Relaxed structures: Pnma Ru2Si(100) on F-43m GaAs(110)

3 cells of Ru2Si(100) on 4 of GaAs(110), with [010] along [1-10]; the film is strained by +2.0% and −0.2% in the plane and −0.7% along its normal. The learned potential PET-MAD placed the film on the substrate, for up to three pairs of terminations. DFT then relaxed up to 6 Å on each side of the interface, with the rest of the substrate held and the rest of the film rigid, and the same atoms of each slab alone.

The interface (48 As, 48 Ga, 60 Ru and 30 Si atoms), relaxed in r2SCAN+rVV10:
186
Lattice="3.9949 0 0 0 22.5988 0 0 0 50.4" pbc="T T F"
As 3.987 1.229 7.392
As 3.987 6.878 7.392
As 3.987 12.528 7.392
As 3.987 18.178 7.392
Ga 1.99 2.421 8.061
Ga 1.99 8.071 8.061
Ga 1.99 13.72 8.061
Ga 1.99 19.37 8.061
Ga 3.994 0.015 9.546
Ga 3.994 5.665 9.546
Ga 3.994 11.314 9.546
Ga 3.994 16.964 9.546
As 1.995 4.246 9.645
As 1.995 9.896 9.645
As 1.995 15.546 9.645
As 1.995 21.195 9.645
As 3.994 1.387 11.611
Ga 1.997 2.811 11.643
As 3.994 7.037 11.611
Ga 1.997 8.46 11.643
As 3.994 12.687 11.611
Ga 1.997 14.11 11.643
As 3.994 18.336 11.611
Ga 1.997 19.76 11.643
Ga 0 0 13.625
As 1.998 4.237 13.625
Ga 0 5.65 13.625
As 1.998 9.887 13.625
Ga 0 11.299 13.625
As 1.998 15.537 13.625
Ga 0 16.949 13.625
As 1.998 21.186 13.625
As 0 1.412 15.622
Ga 1.998 2.825 15.622
As 0 7.062 15.622
Ga 1.998 8.475 15.622
As 0 12.712 15.622
Ga 1.998 14.124 15.622
As 0 18.361 15.622
Ga 1.998 19.774 15.622
Ga 0 0 17.62
As 1.998 4.237 17.62
Ga 0 5.65 17.62
As 1.998 9.887 17.62
Ga 0 11.299 17.62
As 1.998 15.537 17.62
Ga 0 16.949 17.62
As 1.998 21.186 17.62
As 0 1.412 19.617
Ga 1.998 2.825 19.617
As 0 7.062 19.617
Ga 1.998 8.475 19.617
As 0 12.712 19.617
Ga 1.998 14.124 19.617
As 0 18.361 19.617
Ga 1.998 19.774 19.617
Ga 0 0 21.615
As 1.998 4.237 21.615
Ga 0 5.65 21.615
As 1.998 9.887 21.615
Ga 0 11.299 21.615
As 1.998 15.537 21.615
Ga 0 16.949 21.615
As 1.998 21.186 21.615
As 0 1.412 23.612
Ga 1.998 2.825 23.612
As 0 7.062 23.612
Ga 1.998 8.475 23.612
As 0 12.712 23.612
Ga 1.998 14.124 23.612
As 0 18.361 23.612
Ga 1.998 19.774 23.612
As 1.977 4.39 25.496
As 2.03 15.612 25.516
Ga 0.016 11.245 25.618
Ga 0.034 16.982 25.6
As 2.021 21.165 25.62
Ga 0.022 22.562 25.598
Ga 3.97 5.763 25.714
As 2.012 9.828 25.663
Ga 2.011 2.78 27.225
Ga 2.046 14.091 27.35
As 0.016 1.445 27.526
As 0.049 12.714 27.573
As 0.057 18.357 27.608
Ga 2.054 19.768 27.638
Ga 1.954 8.416 27.696
As 3.957 7.003 27.927
As 2.07 3.771 29.505
As 2.068 15.198 29.555
As 2.11 21.028 29.746
Ga 0.074 17.32 29.797
Ga 0.073 1.305 30.038
Ga 0.064 5.211 29.991
As 1.684 9.401 29.981
Ga 0.041 12.555 30.073
Ru 0.32 7.502 30.901
Ru 3.689 10.27 30.916
Ru 0.073 14.849 31.015
Ru 0.117 21.656 31.054
Ru 2.071 16.997 31.226
Ru 2.077 2.247 31.332
Ru 2.078 4.962 31.76
Ru 2.03 12.63 31.861
Ru 2.117 19.992 31.988
Si 0.113 18.639 32.058
Si 2.214 7.351 32.24
Si 2.106 22.459 32.372
Si 2.073 14.959 32.48
Si 0.096 3.779 32.699
Ru 0.099 1.207 32.852
Si 0.057 11.543 32.865
Ru 0.12 8.89 33.04
Ru 0.087 16.509 33.153
Ru 0.129 6.217 33.507
Ru 0.078 13.802 33.623
Ru 0.108 21.166 33.63
Ru 2.07 10.458 33.748
Ru 2.103 2.953 33.83
Ru 2.094 18.052 33.755
Ru 2.12 7.859 34.586
Ru 2.102 0.264 34.705
Si 2.089 12.816 34.747
Si 2.104 20.312 34.73
Si 2.119 5.341 34.771
Ru 2.087 15.329 34.78
Si 0.104 1.61 35.275
Ru 0.115 4.137 35.423
Ru 0.098 11.636 35.427
Si 0.11 9.067 35.485
Si 0.099 16.614 35.495
Ru 0.104 19.147 35.498
Ru 0.111 6.745 36.225
Ru 0.099 14.258 36.274
Ru 0.105 21.829 36.254
Ru 2.102 2.433 36.421
Ru 2.102 9.966 36.421
Ru 2.102 17.498 36.421
Ru 2.103 5.093 37.226
Ru 2.103 12.626 37.226
Ru 2.103 20.159 37.226
Si 2.103 0.093 37.389
Si 2.103 7.626 37.389
Si 2.103 15.159 37.389
Si 0.105 3.862 37.915
Si 0.105 11.395 37.915
Si 0.105 18.928 37.915
Ru 0.104 1.33 38.077
Ru 0.104 8.863 38.077
Ru 0.104 16.396 38.077
Ru 0.104 6.249 38.843
Ru 0.104 13.782 38.843
Ru 0.104 21.315 38.843
Ru 2.102 2.989 39.016
Ru 2.102 10.521 39.016
Ru 2.102 18.054 39.016
Ru 2.101 0.378 39.846
Si 2.102 5.369 39.843
Ru 2.101 7.911 39.846
Si 2.102 12.902 39.843
Ru 2.101 15.443 39.846
Si 2.102 20.435 39.843
Ru 0.105 4.068 40.503
Ru 0.105 11.601 40.503
Ru 0.105 19.134 40.503
Si 0.105 1.469 40.637
Si 0.105 9.002 40.637
Si 0.105 16.535 40.637
Ru 0.109 6.59 41.469
Ru 0.109 14.123 41.469
Ru 0.109 21.656 41.469
Ru 2.103 2.546 41.634
Ru 2.103 10.079 41.634
Ru 2.103 17.612 41.634
Ru 2.105 5.089 42.196
Ru 2.105 12.622 42.196
Ru 2.105 20.155 42.196
Si 2.104 0.151 42.412
Si 2.104 7.684 42.412
Si 2.104 15.217 42.412
Si 0.106 3.702 42.835
Si 0.106 11.235 42.835
Si 0.106 18.768 42.835
Ru 0.108 1.321 43.126
Ru 0.108 8.854 43.126
Ru 0.108 16.387 43.126

The strained slab of Pnma Ru2Si(100) alone (60 Ru and 30 Si atoms), relaxed in r2SCAN+rVV10:
90
Lattice="3.9949 0 0 0 22.5988 0 0 0 25.6" pbc="T T F"
Ru 0.199 6.815 6.846
Ru 0.199 14.356 6.844
Ru 0.199 21.88 6.847
Ru 2.197 2.768 6.928
Ru 2.197 10.306 6.929
Ru 2.197 17.83 6.926
Si 2.198 0.412 7.698
Ru 2.198 5.313 7.717
Si 2.197 7.946 7.697
Ru 2.198 12.846 7.715
Si 2.197 15.479 7.7
Ru 2.198 20.378 7.719
Si 0.2 3.869 7.979
Si 0.2 11.405 7.987
Si 0.2 18.934 7.973
Ru 0.2 1.497 8.486
Ru 0.2 9.031 8.485
Ru 0.2 16.565 8.489
Ru 0.2 6.31 9.267
Ru 0.2 13.842 9.265
Ru 0.2 21.376 9.267
Ru 2.198 3.166 9.439
Ru 2.197 10.7 9.441
Ru 2.197 18.232 9.438
Ru 2.197 0.437 10.173
Ru 2.197 7.971 10.172
Ru 2.197 15.503 10.173
Si 2.197 5.477 10.371
Si 2.197 13.011 10.372
Si 2.197 20.542 10.37
Si 0.2 1.7 10.906
Si 0.2 9.233 10.906
Si 0.2 16.765 10.908
Ru 0.2 4.252 11.075
Ru 0.2 11.784 11.075
Ru 0.2 19.317 11.075
Ru 0.201 6.895 11.857
Ru 0.201 14.427 11.857
Ru 0.201 21.961 11.858
Ru 2.197 2.545 12.024
Ru 2.197 10.078 12.024
Ru 2.197 17.611 12.024
Ru 2.198 5.206 12.829
Ru 2.198 12.739 12.829
Ru 2.198 20.272 12.829
Si 2.197 0.206 12.993
Si 2.197 7.738 12.993
Si 2.197 15.271 12.993
Si 0.2 3.975 13.519
Si 0.2 11.508 13.519
Si 0.2 19.041 13.519
Ru 0.198 1.443 13.68
Ru 0.198 8.976 13.68
Ru 0.198 16.509 13.68
Ru 0.199 6.362 14.446
Ru 0.199 13.895 14.446
Ru 0.199 21.428 14.446
Ru 2.197 3.101 14.62
Ru 2.197 10.634 14.62
Ru 2.197 18.167 14.62
Ru 2.196 0.49 15.45
Si 2.197 5.482 15.447
Ru 2.196 8.023 15.45
Si 2.197 13.015 15.447
Ru 2.196 15.556 15.45
Si 2.197 20.548 15.447
Ru 0.2 4.181 16.107
Ru 0.2 11.714 16.107
Ru 0.2 19.247 16.107
Si 0.2 1.582 16.241
Si 0.2 9.115 16.241
Si 0.2 16.648 16.241
Ru 0.204 6.703 17.073
Ru 0.204 14.236 17.073
Ru 0.204 21.769 17.073
Ru 2.198 2.659 17.237
Ru 2.198 10.192 17.237
Ru 2.198 17.725 17.237
Ru 2.2 5.202 17.8
Ru 2.2 12.735 17.8
Ru 2.2 20.268 17.8
Si 2.199 0.264 18.015
Si 2.199 7.797 18.015
Si 2.199 15.33 18.015
Si 0.201 3.814 18.439
Si 0.201 11.347 18.439
Si 0.201 18.88 18.439
Ru 0.203 1.433 18.73
Ru 0.203 8.966 18.73
Ru 0.203 16.499 18.73

The interface (48 As, 48 Ga, 60 Ru and 30 Si atoms), relaxed in r2SCAN+rVV10:
186
Lattice="3.9949 0 0 0 22.5988 0 0 0 50.4" pbc="T T F"
As 3.987 1.229 7.404
As 3.987 6.878 7.404
As 3.987 12.528 7.404
As 3.987 18.178 7.404
Ga 1.99 2.421 8.073
Ga 1.99 8.071 8.073
Ga 1.99 13.72 8.073
Ga 1.99 19.37 8.073
Ga 3.994 0.015 9.557
Ga 3.994 5.665 9.557
Ga 3.994 11.314 9.557
Ga 3.994 16.964 9.557
As 1.995 4.246 9.657
As 1.995 9.896 9.657
As 1.995 15.546 9.657
As 1.995 21.195 9.657
As 3.994 1.387 11.623
As 3.994 7.037 11.623
As 3.994 12.687 11.623
As 3.994 18.336 11.623
Ga 1.997 2.811 11.655
Ga 1.997 8.46 11.655
Ga 1.997 14.11 11.655
Ga 1.997 19.76 11.655
Ga 0 0 13.637
As 1.998 4.237 13.637
Ga 0 5.65 13.637
As 1.998 9.887 13.637
Ga 0 11.299 13.637
As 1.998 15.537 13.637
Ga 0 16.949 13.637
As 1.998 21.186 13.637
As 0 1.412 15.634
Ga 1.998 2.825 15.634
As 0 7.062 15.634
Ga 1.998 8.475 15.634
As 0 12.712 15.634
Ga 1.998 14.124 15.634
As 0 18.361 15.634
Ga 1.998 19.774 15.634
Ga 0 0 17.631
As 1.998 4.237 17.631
Ga 0 5.65 17.631
As 1.998 9.887 17.631
Ga 0 11.299 17.631
As 1.998 15.537 17.631
Ga 0 16.949 17.631
As 1.998 21.186 17.631
As 0 1.412 19.629
Ga 1.998 2.825 19.629
As 0 7.062 19.629
Ga 1.998 8.475 19.629
As 0 12.712 19.629
Ga 1.998 14.124 19.629
As 0 18.361 19.629
Ga 1.998 19.774 19.629
Ga 0 0 21.626
As 1.998 4.237 21.626
Ga 0 5.65 21.626
As 1.998 9.887 21.626
Ga 0 11.299 21.626
As 1.998 15.537 21.626
Ga 0 16.949 21.626
As 1.998 21.186 21.626
As 0 1.412 23.624
Ga 1.998 2.825 23.624
As 0 7.062 23.624
Ga 1.998 8.475 23.624
As 0 12.712 23.624
Ga 1.998 14.124 23.624
As 0 18.361 23.624
Ga 1.998 19.774 23.624
As 2.064 4.226 25.573
Ga 0.081 5.602 25.588
As 2.004 9.964 25.589
Ga 3.943 16.898 25.592
As 1.966 21.198 25.603
Ga 3.966 22.596 25.605
Ga 3.984 11.39 25.702
As 1.945 15.483 25.716
Ga 2.201 8.32 27.33
Ga 1.966 2.792 27.527
As 3.96 1.41 27.588
As 0.203 6.958 27.596
As 3.913 18.347 27.594
Ga 1.922 19.753 27.551
As 3.894 12.784 27.721
Ga 1.884 14.349 28.013
As 2.063 4.446 29.357
Ga 3.818 16.755 29.418
As 2.839 9.207 29.57
As 1.842 21.021 29.655
Ga 3.858 0.38 29.784
Ga 3.949 5.989 29.965
Ga 3.707 11.686 29.969
Ru 1.815 15.488 30.392
As 3.806 14.18 30.65
Si 1.92 2.714 31.102
Ru 1.864 0.228 31.211
Ru 1.713 7.725 31.196
Si 1.676 10.454 31.206
Si 1.804 17.86 31.18
Ru 1.806 12.762 31.623
Ru 1.581 5.041 31.793
Ru 1.792 20.138 31.84
Ru 3.892 1.904 32.041
Ru 3.749 9.391 31.986
Ru 3.8 16.973 31.989
Ru 3.634 6.756 32.541
Ru 3.807 21.858 32.849
Ru 3.777 14.353 32.969
Si 3.72 4.334 33.117
Si 3.746 11.899 33.074
Si 3.785 19.388 33.08
Si 1.665 8.004 33.593
Ru 1.736 10.631 33.577
Si 1.788 15.581 33.597
Si 1.796 0.407 33.667
Ru 1.803 3.003 33.675
Ru 1.788 18.058 33.678
Ru 1.766 5.648 34.413
Ru 1.77 13.194 34.441
Ru 1.799 20.686 34.497
Ru 3.784 1.369 34.638
Ru 3.695 8.851 34.584
Ru 3.785 16.452 34.666
Ru 3.761 11.5 35.448
Ru 3.772 4.021 35.485
Ru 3.781 19.064 35.481
Si 3.789 21.605 35.542
Si 3.755 6.513 35.595
Si 3.771 14.012 35.628
Si 1.774 2.736 36.132
Si 1.765 10.262 36.099
Si 1.779 17.799 36.144
Ru 1.785 0.202 36.277
Ru 1.752 7.723 36.255
Ru 1.777 15.257 36.276
Ru 1.771 5.077 37.091
Ru 1.771 12.609 37.091
Ru 1.771 20.142 37.091
Ru 3.77 1.882 37.24
Ru 3.77 9.415 37.24
Ru 3.77 16.948 37.24
Ru 3.769 6.754 38.045
Ru 3.769 14.287 38.045
Ru 3.769 21.82 38.045
Si 3.77 4.221 38.207
Si 3.77 11.754 38.207
Si 3.77 19.287 38.207
Si 1.772 0.461 38.713
Si 1.772 7.994 38.713
Si 1.772 15.527 38.713
Ru 1.773 2.972 38.895
Ru 1.773 10.505 38.895
Ru 1.773 18.038 38.895
Ru 1.772 5.626 39.689
Ru 1.772 13.159 39.689
Ru 1.772 20.692 39.689
Ru 3.77 1.311 39.86
Ru 3.77 8.844 39.86
Ru 3.77 16.377 39.86
Ru 3.772 3.927 40.628
Ru 3.772 11.46 40.628
Ru 3.772 18.992 40.628
Si 3.771 6.493 40.651
Si 3.771 14.026 40.651
Si 3.771 21.559 40.651
Si 1.775 2.706 41.331
Si 1.775 10.239 41.331
Si 1.775 17.772 41.331
Ru 1.776 0.168 41.604
Ru 1.776 7.701 41.604
Ru 1.776 15.234 41.604
Ru 1.773 5.138 42.246
Ru 1.773 12.671 42.246
Ru 1.773 20.204 42.246
Ru 3.771 1.754 42.447
Ru 3.771 9.287 42.447
Ru 3.771 16.82 42.447
Ru 3.769 6.726 42.944
Ru 3.769 14.259 42.944
Ru 3.769 21.792 42.944
Si 3.769 4.107 43.068
Si 3.769 11.64 43.068
Si 3.769 19.173 43.068

The strained slab of Pnma Ru2Si(100) alone (60 Ru and 30 Si atoms), relaxed in r2SCAN+rVV10:
90
Lattice="3.9949 0 0 0 22.5988 0 0 0 25.6" pbc="T T F"
Si 1.75 2.765 6.862
Si 1.75 10.297 6.862
Si 1.75 17.831 6.862
Ru 1.75 0.093 6.958
Ru 1.75 7.626 6.958
Ru 1.75 15.159 6.958
Ru 1.75 5.165 7.471
Ru 1.75 12.697 7.471
Ru 1.75 20.23 7.471
Ru 3.747 1.735 7.676
Ru 3.747 9.268 7.676
Ru 3.747 16.801 7.675
Ru 3.747 6.642 8.322
Ru 3.747 14.174 8.323
Ru 3.747 21.707 8.323
Si 3.747 4.173 8.615
Si 3.747 11.706 8.615
Si 3.747 19.239 8.615
Si 1.75 0.351 9.284
Ru 1.749 2.93 9.296
Si 1.75 7.885 9.283
Ru 1.749 10.463 9.296
Si 1.75 15.417 9.283
Ru 1.749 17.996 9.296
Ru 1.75 5.522 10.07
Ru 1.75 13.055 10.07
Ru 1.75 20.587 10.071
Ru 3.747 1.223 10.237
Ru 3.747 8.756 10.237
Ru 3.747 16.289 10.237
Ru 3.747 3.907 11.042
Ru 3.747 11.44 11.042
Ru 3.747 18.973 11.042
Si 3.747 6.393 11.228
Si 3.747 13.926 11.228
Si 3.747 21.459 11.228
Si 1.75 2.662 11.775
Si 1.75 10.194 11.774
Si 1.75 17.727 11.775
Ru 1.75 0.097 11.886
Ru 1.75 7.63 11.886
Ru 1.75 15.163 11.886
Ru 1.749 4.992 12.713
Ru 1.749 12.524 12.713
Ru 1.749 20.057 12.713
Ru 3.748 1.797 12.862
Ru 3.748 9.33 12.862
Ru 3.748 16.863 12.862
Ru 3.747 6.669 13.668
Ru 3.747 14.202 13.668
Ru 3.747 21.735 13.668
Si 3.748 4.136 13.829
Si 3.748 11.669 13.829
Si 3.748 19.202 13.829
Si 1.75 0.376 14.335
Si 1.75 7.909 14.335
Si 1.75 15.442 14.335
Ru 1.751 2.887 14.517
Ru 1.751 10.42 14.517
Ru 1.751 17.953 14.517
Ru 1.75 5.541 15.311
Ru 1.75 13.074 15.311
Ru 1.75 20.607 15.311
Ru 3.748 1.226 15.482
Ru 3.748 8.759 15.482
Ru 3.748 16.292 15.482
Ru 3.75 3.842 16.25
Si 3.749 6.408 16.273
Ru 3.75 11.374 16.25
Si 3.749 13.941 16.273
Ru 3.75 18.907 16.25
Si 3.749 21.474 16.273
Si 1.753 2.621 16.953
Si 1.753 10.154 16.953
Si 1.753 17.687 16.953
Ru 1.754 0.083 17.227
Ru 1.754 7.616 17.227
Ru 1.754 15.149 17.227
Ru 1.751 5.053 17.868
Ru 1.751 12.586 17.868
Ru 1.751 20.119 17.868
Ru 3.749 1.669 18.069
Ru 3.749 9.202 18.069
Ru 3.749 16.735 18.069
Ru 3.747 6.641 18.567
Ru 3.747 14.174 18.567
Ru 3.747 21.707 18.567
Si 3.747 4.022 18.69
Si 3.747 11.555 18.69
Si 3.747 19.088 18.69

The interface (48 As, 48 Ga, 60 Ru and 30 Si atoms), relaxed in r2SCAN+rVV10:
186
Lattice="3.9949 0 0 0 22.5988 0 0 0 50.4" pbc="T T F"
As 3.987 1.229 7.237
As 3.987 6.878 7.237
As 3.987 12.528 7.237
As 3.987 18.178 7.237
Ga 1.99 2.421 7.906
Ga 1.99 8.071 7.906
Ga 1.99 13.72 7.906
Ga 1.99 19.37 7.906
Ga 3.994 0.015 9.39
Ga 3.994 5.665 9.39
Ga 3.994 11.314 9.39
Ga 3.994 16.964 9.39
As 1.995 4.246 9.49
As 1.995 9.896 9.49
As 1.995 15.546 9.49
As 1.995 21.195 9.49
As 3.994 1.387 11.456
Ga 1.997 2.811 11.488
As 3.994 7.037 11.456
Ga 1.997 8.46 11.488
As 3.994 12.687 11.456
Ga 1.997 14.11 11.488
As 3.994 18.336 11.456
Ga 1.997 19.76 11.488
Ga 0 0 13.47
As 1.998 4.237 13.47
Ga 0 5.65 13.47
As 1.998 9.887 13.47
Ga 0 11.299 13.47
As 1.998 15.537 13.47
Ga 0 16.949 13.47
As 1.998 21.186 13.47
As 0 1.412 15.467
Ga 1.998 2.825 15.467
As 0 7.062 15.467
Ga 1.998 8.475 15.467
As 0 12.712 15.467
Ga 1.998 14.124 15.467
As 0 18.361 15.467
Ga 1.998 19.774 15.467
Ga 0 0 17.465
As 1.998 4.237 17.465
Ga 0 5.65 17.465
As 1.998 9.887 17.465
Ga 0 11.299 17.465
As 1.998 15.537 17.465
Ga 0 16.949 17.465
As 1.998 21.186 17.465
As 0 1.412 19.462
Ga 1.998 2.825 19.462
As 0 7.062 19.462
Ga 1.998 8.475 19.462
As 0 12.712 19.462
Ga 1.998 14.124 19.462
As 0 18.361 19.462
Ga 1.998 19.774 19.462
Ga 0 0 21.459
As 1.998 4.237 21.459
Ga 0 5.65 21.459
As 1.998 9.887 21.459
Ga 0 11.299 21.459
As 1.998 15.537 21.459
Ga 0 16.949 21.459
As 1.998 21.186 21.459
As 0 1.412 23.457
Ga 1.998 2.825 23.457
As 0 7.062 23.457
Ga 1.998 8.475 23.457
As 0 12.712 23.457
Ga 1.998 14.124 23.457
As 0 18.361 23.457
Ga 1.998 19.774 23.457
Ga 3.932 11.159 25.332
Ga 3.915 22.472 25.327
As 1.931 15.728 25.388
As 1.916 21.121 25.442
As 1.932 4.217 25.524
Ga 3.928 5.668 25.489
As 1.934 9.799 25.535
Ga 3.921 17.098 25.591
As 3.907 12.954 26.893
As 3.88 1.214 27.327
Ga 1.906 14.274 27.294
Ga 1.884 2.61 27.398
As 3.87 7.16 27.463
Ga 1.833 19.744 27.46
Ga 1.862 8.592 27.749
As 3.828 18.362 27.78
Ga 3.888 12.577 29.17
Ga 3.829 22.525 29.358
Ga 3.804 5.878 29.46
As 1.744 3.297 29.717
As 1.72 10.188 29.72
As 1.778 14.619 29.784
Ga 1.724 17.067 29.931
As 1.746 20.283 29.911
Ru 3.725 18.416 30.507
Ru 3.734 3.887 30.821
Ru 3.701 10.946 30.819
Ru 3.731 13.881 31.264
Ru 3.713 21.237 31.3
Si 3.703 1.009 31.843
Ru 3.683 6.3 31.795
Si 3.69 8.63 31.795
Si 3.711 16.261 31.793
Ru 1.715 2.438 32.118
Ru 1.696 9.994 32.312
Si 1.727 12.646 32.267
Si 1.691 5.008 32.425
Ru 1.711 17.583 32.41
Si 1.706 20.189 32.452
Ru 1.706 22.496 33.048
Ru 1.692 7.513 33.11
Ru 1.71 14.969 33.084
Ru 3.71 11.743 33.298
Ru 3.702 19.192 33.257
Ru 3.686 4.091 33.409
Ru 3.701 1.518 34.146
Ru 3.69 9.111 34.169
Ru 3.704 16.584 34.159
Si 3.701 14.086 34.272
Si 3.699 21.59 34.268
Si 3.692 6.566 34.355
Si 1.698 2.809 34.739
Si 1.694 10.357 34.805
Si 1.702 17.854 34.838
Ru 1.694 5.308 34.941
Ru 1.703 12.851 34.938
Ru 1.701 20.389 34.939
Ru 1.7 0.418 35.694
Ru 1.696 7.953 35.696
Ru 1.701 15.47 35.715
Ru 3.693 11.185 35.938
Ru 3.697 18.712 35.93
Ru 3.694 3.617 35.975
Ru 3.697 6.263 36.722
Ru 3.697 13.796 36.722
Ru 3.697 21.328 36.722
Si 3.696 1.262 36.885
Si 3.696 8.795 36.885
Si 3.696 16.328 36.885
Si 1.699 5.031 37.411
Si 1.699 12.564 37.411
Si 1.699 20.097 37.411
Ru 1.697 2.499 37.572
Ru 1.697 10.032 37.572
Ru 1.697 17.565 37.572
Ru 1.698 7.372 38.298
Ru 1.698 14.905 38.298
Ru 1.698 22.438 38.298
Ru 3.696 4.186 38.555
Ru 3.696 11.719 38.555
Ru 3.696 19.252 38.555
Ru 3.695 1.564 39.338
Ru 3.695 9.097 39.338
Ru 3.695 16.63 39.338
Si 3.697 6.574 39.506
Si 3.697 14.106 39.506
Si 3.697 21.639 39.506
Si 1.697 2.766 40.041
Si 1.697 10.299 40.041
Si 1.697 17.831 40.041
Ru 1.698 5.265 40.083
Ru 1.698 12.798 40.083
Ru 1.698 20.331 40.083
Ru 1.698 0.359 40.803
Ru 1.698 7.892 40.803
Ru 1.698 15.425 40.803
Ru 3.694 3.697 41.21
Ru 3.694 11.23 41.21
Ru 3.694 18.763 41.21
Si 3.696 1.282 41.975
Ru 3.699 6.257 41.995
Si 3.696 8.815 41.975
Ru 3.699 13.79 41.995
Si 3.696 16.348 41.975
Ru 3.699 21.323 41.995
Si 1.696 4.706 42.453
Si 1.696 12.239 42.453
Si 1.696 19.771 42.453
Ru 1.698 2.272 42.712
Ru 1.698 9.805 42.712
Ru 1.698 17.338 42.712
Ru 1.705 7.199 43.173
Ru 1.705 14.732 43.173
Ru 1.705 22.265 43.173

The strained slab of Pnma Ru2Si(100) alone (60 Ru and 30 Si atoms), relaxed in r2SCAN+rVV10:
90
Lattice="3.9949 0 0 0 22.5988 0 0 0 25.6" pbc="T T F"
Ru 3.512 11.033 6.75
Ru 3.512 3.5 6.75
Ru 3.512 18.566 6.75
Ru 3.511 6.113 7.234
Ru 3.511 13.646 7.234
Ru 3.511 21.179 7.233
Si 3.512 0.999 7.483
Si 3.512 8.533 7.483
Si 3.512 16.065 7.483
Ru 1.514 2.503 7.918
Si 1.514 5.068 7.915
Ru 1.514 10.036 7.918
Si 1.514 12.601 7.915
Ru 1.514 17.569 7.918
Si 1.514 20.134 7.915
Ru 1.514 7.47 8.714
Ru 1.514 15.003 8.714
Ru 1.514 22.536 8.714
Ru 3.511 4.148 9.091
Ru 3.511 11.681 9.091
Ru 3.511 19.214 9.091
Ru 3.511 1.491 9.849
Ru 3.511 9.024 9.849
Ru 3.511 16.557 9.849
Si 3.511 6.545 9.888
Si 3.511 14.078 9.888
Si 3.511 21.611 9.888
Si 1.514 2.798 10.444
Si 1.514 10.331 10.444
Si 1.514 17.864 10.444
Ru 1.514 5.32 10.567
Ru 1.514 12.852 10.567
Ru 1.514 20.386 10.567
Ru 1.514 0.405 11.349
Ru 1.514 7.938 11.349
Ru 1.514 15.471 11.349
Ru 3.511 3.615 11.628
Ru 3.511 11.148 11.628
Ru 3.511 18.681 11.627
Ru 3.513 6.253 12.375
Ru 3.513 13.786 12.375
Ru 3.513 21.318 12.375
Si 3.511 1.252 12.538
Si 3.511 8.785 12.538
Si 3.511 16.318 12.538
Si 1.514 5.021 13.064
Si 1.514 12.554 13.064
Si 1.514 20.087 13.064
Ru 1.512 2.489 13.226
Ru 1.512 10.022 13.226
Ru 1.512 17.555 13.226
Ru 1.514 7.362 13.951
Ru 1.514 14.895 13.951
Ru 1.514 22.428 13.951
Ru 3.511 4.176 14.208
Ru 3.511 11.709 14.208
Ru 3.511 19.241 14.208
Ru 3.511 1.554 14.992
Ru 3.511 9.087 14.992
Ru 3.511 16.62 14.992
Si 3.512 6.564 15.159
Si 3.512 14.096 15.159
Si 3.512 21.629 15.159
Si 1.513 2.756 15.694
Ru 1.514 5.255 15.736
Si 1.513 10.289 15.694
Ru 1.514 12.788 15.736
Si 1.513 17.822 15.694
Ru 1.514 20.321 15.736
Ru 1.514 0.349 16.456
Ru 1.514 7.882 16.456
Ru 1.514 15.415 16.456
Ru 3.51 3.687 16.864
Ru 3.51 11.22 16.864
Ru 3.51 18.753 16.864
Si 3.512 1.272 17.628
Ru 3.514 6.247 17.648
Si 3.512 8.805 17.628
Ru 3.514 13.78 17.648
Si 3.512 16.338 17.628
Ru 3.514 21.312 17.648
Si 1.512 4.696 18.106
Si 1.512 12.229 18.106
Si 1.512 19.762 18.106
Ru 1.514 2.262 18.365
Ru 1.514 9.795 18.365
Ru 1.514 17.328 18.365
Ru 1.521 7.189 18.826
Ru 1.521 14.722 18.826
Ru 1.521 22.255 18.826
